Relaxed structures: SnB2TiO6

In SnB2TiO6, one Ti atom in 4 was replaced by Zr, Hf or Bi. All runs used one cell of 40 atoms, in which the atoms and the lattice relaxed.

SnB2TiO6 (R-3), relaxed in HSE06:
{"group": "R-3", "cell": {"a": 4.883, "c": 16.244}, "sites": [["B", "6c", 0, 0, 0.2651], ["O", "18f", 0.0262, 0.4236, 0.4038], ["Sn", "3b", 0, 0, 0.5], ["Ti", "3a", 0, 0, 0]]}

SnB2TiO6 (R-3), relaxed in r2SCAN+rVV10:
{"group": "R-3", "cell": {"a": 4.893, "c": 15.914}, "sites": [["B", "6c", 0, 0, 0.2634], ["O", "18f", 0.0264, 0.4232, 0.4053], ["Sn", "3b", 0, 0, 0.5], ["Ti", "3a", 0, 0, 0]]}

Hf substituting for Ti in SnB2TiO6 (R-3), 1 in 4, relaxed in HSE06:
{"group": "R-3", "cell": {"a": 9.833, "c": 16.375}, "sites": [["B", "6c", 0, 0, 0.266], ["B", "18f", 0.006, 0.5027, 0.2634], ["Hf", "3a", 0, 0, 0], ["O", "18f", 0.0111, 0.2067, 0.5967], ["O", "18f", 0.0126, 0.7133, 0.5965], ["O", "18f", 0.0326, 0.1533, 0.2635], ["O", "18f", 0.048, 0.8604, 0.0751], ["Sn", "3b", 0, 0, 0.5], ["Sn", "9d", 0, 0.5, 0.5], ["Ti", "9e", 0, 0.5, 0]]}

Hf substituting for Ti in SnB2TiO6 (R-3), 1 in 4, relaxed in PBEsol:
{"group": "R-3", "cell": {"a": 9.849, "c": 16.084}, "sites": [["B", "6c", 0, 0, 0.2646], ["B", "18f", 0.0058, 0.5029, 0.262], ["Hf", "3a", 0, 0, 0], ["O", "18f", 0.0111, 0.2062, 0.5956], ["O", "18f", 0.0119, 0.7123, 0.5949], ["O", "18f", 0.0315, 0.1534, 0.2623], ["O", "18f", 0.0476, 0.8605, 0.0761], ["Sn", "3b", 0, 0, 0.5], ["Sn", "9d", 0, 0.5, 0.5], ["Ti", "9e", 0, 0.5, 0]]}

Hf substituting for Ti in SnB2TiO6 (R-3), 1 in 4, relaxed in r2SCAN:
{"group": "R-3", "cell": {"a": 9.861, "c": 16.19}, "sites": [["B", "6c", 0, 0, 0.2649], ["B", "18f", 0.0057, 0.5027, 0.2623], ["Hf", "3a", 0, 0, 0], ["O", "18f", 0.0115, 0.207, 0.5958], ["O", "18f", 0.0125, 0.7132, 0.5953], ["O", "18f", 0.032, 0.153, 0.2626], ["O", "18f", 0.0482, 0.8608, 0.0757], ["Sn", "3b", 0, 0, 0.5], ["Sn", "9d", 0, 0.5, 0.5], ["Ti", "9e", 0, 0.5, 0]]}

Hf substituting for Ti in SnB2TiO6 (R-3), 1 in 4, relaxed in r2SCAN+rVV10:
{"group": "R-3", "cell": {"a": 9.851, "c": 16.027}, "sites": [["B", "6c", 0, 0, 0.2644], ["B", "18f", 0.0058, 0.5029, 0.2617], ["Hf", "3a", 0, 0, 0], ["O", "18f", 0.0114, 0.207, 0.5954], ["O", "18f", 0.0122, 0.7131, 0.5947], ["O", "18f", 0.032, 0.153, 0.2621], ["O", "18f", 0.0483, 0.861, 0.0762], ["Sn", "3b", 0, 0, 0.5], ["Sn", "9d", 0, 0.5, 0.5], ["Ti", "9e", 0, 0.5, 0]]}

Bi substituting for Ti in SnB2TiO6 (R-3), 1 in 4, spin-polarized, relaxed in HSE06 (doubtful: the cells may differ in a second way, such as a distortion that only some of them made, so their differences needn't come from the stated change):
40
Lattice="-4.9563 2.8843 -6.1007 4.6506 2.8503 -5.8382 -0.1243 -5.6415 -5.921" pbc="T T T"
Sn -2.594 -1.182 -14.502
O -1.136 1.213 -13.318
O -0.752 -1.13 -13.221
B -0.26 0.151 -13.116
O 1.066 0.385 -12.958
Ti -0.175 -2.744 -11.941
Ti 1.994 1.504 -11.778
O 1.028 -1.688 -11.062
O -1.547 2.756 -11.103
O -1.717 -2.247 -10.99
O -2.295 0.062 -10.97
B -2.652 -1.26 -10.88
O -3.979 -1.588 -10.637
O 0.549 1.708 -10.645
B -0.266 2.799 -10.62
B 2.135 -1.227 -10.46
O 2.599 0.067 -10.496
O 0.23 3.977 -10.129
O 2.969 -2.021 -9.701
Sn 2.109 4.091 -9.005
Sn 4.188 -0.394 -8.942
Sn -0.312 -0.116 -8.407
O 3.49 1.309 -7.873
B 2.163 1.285 -7.533
O 1.445 2.45 -7.459
O 1.561 0.062 -7.295
O -1.113 1.622 -7.308
O -3.262 2.564 -7.181
O 1.237 -2.624 -7.126
B -2.474 1.448 -7.145
O -0.673 -4.039 -7.009
B -0.132 -2.808 -7.011
O -0.935 -1.677 -6.993
O -2.986 0.194 -7.028
Ti 2.241 -1.326 -5.829
Bi 4.528 2.669 -5.811
O 0.267 1.416 -4.983
O 0.727 -0.903 -4.856
B -0.179 0.124 -4.868
O -1.526 -0.12 -4.741

Bi substituting for Ti in SnB2TiO6 (R-3), 1 in 4, spin-polarized, relaxed in PBEsol (doubtful: the cells may differ in a second way, such as a distortion that only some of them made, so their differences needn't come from the stated change):
40
Lattice="-4.9566 2.881 -5.8061 4.7217 2.8348 -5.6202 -0.0776 -5.6364 -5.6728" pbc="T T T"
Sn -2.558 -1.228 -13.96
O -1.033 1.207 -12.685
O -0.732 -1.167 -12.623
B -0.188 0.103 -12.577
O 1.176 0.274 -12.569
Ti -0.135 -2.761 -11.395
Ti 2.112 1.524 -11.353
Bi -0.369 5.488 -11.388
O 1.044 -1.672 -10.496
O -1.514 2.752 -10.527
O -1.658 -2.272 -10.375
O -2.215 0.058 -10.385
B -2.585 -1.266 -10.301
O 0.623 1.7 -10.246
O -3.918 -1.58 -10.071
O 2.695 0.06 -10.097
B -0.194 2.795 -10.122
B 2.235 -1.239 -10.019
O 0.3 3.98 -9.637
O 3.118 -2.064 -9.349
Sn 4.379 -0.343 -8.591
Sn 2.221 4.235 -8.455
Sn -0.225 -0.089 -8.202
O 3.574 1.387 -7.509
B 2.232 1.315 -7.189
O 1.498 2.476 -7.074
O 1.652 0.069 -6.991
O -1.083 1.618 -7.034
O 1.287 -2.623 -6.861
O -2.995 0.173 -6.924
B -2.457 1.439 -6.926
O -3.234 2.57 -6.891
O -0.643 -4.049 -6.793
B -0.091 -2.807 -6.787
O -0.919 -1.693 -6.823
Ti 2.297 -1.343 -5.592
O -1.503 -0.168 -4.652
O 0.295 1.377 -4.678
O 0.755 -0.966 -4.579
B -0.151 0.073 -4.645

Bi substituting for Ti in SnB2TiO6 (R-3), 1 in 4, spin-polarized, relaxed in r2SCAN (doubtful: the cells may differ in a second way, such as a distortion that only some of them made, so their differences needn't come from the stated change):
40
Lattice="-4.9534 2.8754 -6.0161 4.6439 2.8245 -5.7621 -0.1106 -5.6541 -5.8641" pbc="T T T"
Sn -2.62 -1.223 -14.355
O -0.778 -1.155 -13.086
O -1.123 1.207 -13.138
B -0.267 0.12 -12.97
O 1.068 0.331 -12.82
Ti 1.987 1.466 -11.633
O -1.7 -2.285 -10.853
O 1.047 -1.719 -10.933
O -1.547 2.743 -10.931
O -2.272 0.032 -10.813
B -2.632 -1.294 -10.729
O -3.956 -1.623 -10.473
O 0.53 1.647 -10.475
B -0.26 2.758 -10.449
B 2.159 -1.267 -10.327
O 2.611 0.037 -10.345
O 0.259 3.937 -9.977
O 3.005 -2.069 -9.585
Sn 4.244 -0.393 -8.851
Sn 2.142 4.105 -8.876
Sn -0.301 -0.141 -8.356
O 3.507 1.313 -7.768
B 2.169 1.279 -7.461
O 1.446 2.447 -7.4
O -1.118 1.597 -7.263
O 1.564 0.055 -7.221
O 1.235 -2.646 -7.058
B -2.483 1.436 -7.083
O -3.26 2.563 -7.088
O -3.015 0.185 -6.965
O -0.691 -4.052 -6.9
B -0.137 -2.824 -6.925
O -0.936 -1.686 -6.91
Ti -0.05 2.878 -5.965
Ti 2.25 -1.342 -5.766
Bi 4.496 2.602 -5.722
O 0.282 1.382 -4.93
O 0.714 -0.946 -4.769
B -0.181 0.095 -4.798
O -1.534 -0.126 -4.677

Bi substituting for Ti in SnB2TiO6 (R-3), 1 in 4, spin-polarized, relaxed in r2SCAN+rVV10 (doubtful: the cells may differ in a second way, such as a distortion that only some of them made, so their differences needn't come from the stated change):
40
Lattice="-4.9339 2.8631 -5.8932 4.6401 2.8039 -5.6602 -0.0951 -5.6418 -5.7625" pbc="T T T"
Sn -2.618 -1.244 -14.128
O -0.781 -1.166 -12.852
O -1.088 1.206 -12.865
B -0.252 0.1 -12.737
O 1.092 0.289 -12.623
Ti 2.006 1.45 -11.434
O 1.051 -1.72 -10.713
O -1.535 2.731 -10.683
O -1.675 -2.298 -10.624
O -2.241 0.022 -10.569
B -2.604 -1.304 -10.5
O 0.539 1.611 -10.269
O -3.926 -1.632 -10.249
B -0.237 2.732 -10.228
B 2.181 -1.28 -10.13
O 2.633 0.024 -10.148
O 0.295 3.912 -9.778
O 3.038 -2.086 -9.411
Sn 4.292 -0.382 -8.694
Sn 2.178 4.131 -8.684
Sn -0.28 -0.146 -8.267
O 3.517 1.319 -7.627
B 2.177 1.276 -7.328
O 1.455 2.445 -7.261
O -1.11 1.584 -7.161
O 1.575 0.051 -7.092
B -2.475 1.422 -6.983
O -3.248 2.549 -6.956
O 1.246 -2.643 -6.939
O -3.015 0.168 -6.894
O -0.677 -4.051 -6.789
B -0.126 -2.822 -6.811
O -0.928 -1.689 -6.803
Ti -0.051 2.86 -5.857
Ti 2.253 -1.345 -5.658
Bi 4.476 2.556 -5.616
O 0.294 1.364 -4.819
B -0.175 0.079 -4.698
O 0.712 -0.97 -4.645
O -1.532 -0.13 -4.61
